Relaxed crystal structures

HfPI (Pmmn), relaxed in r2SCAN+D4:
{"group": "Pmmn", "origin": 1, "cell": {"a": 5.123, "b": 3.878, "c": 8.923}, "sites": [["Hf", "2b", 0, 0.5, 0.0985], ["P", "2a", 0, 0, 0.9087], ["I", "2a", 0, 0, 0.3465]]}
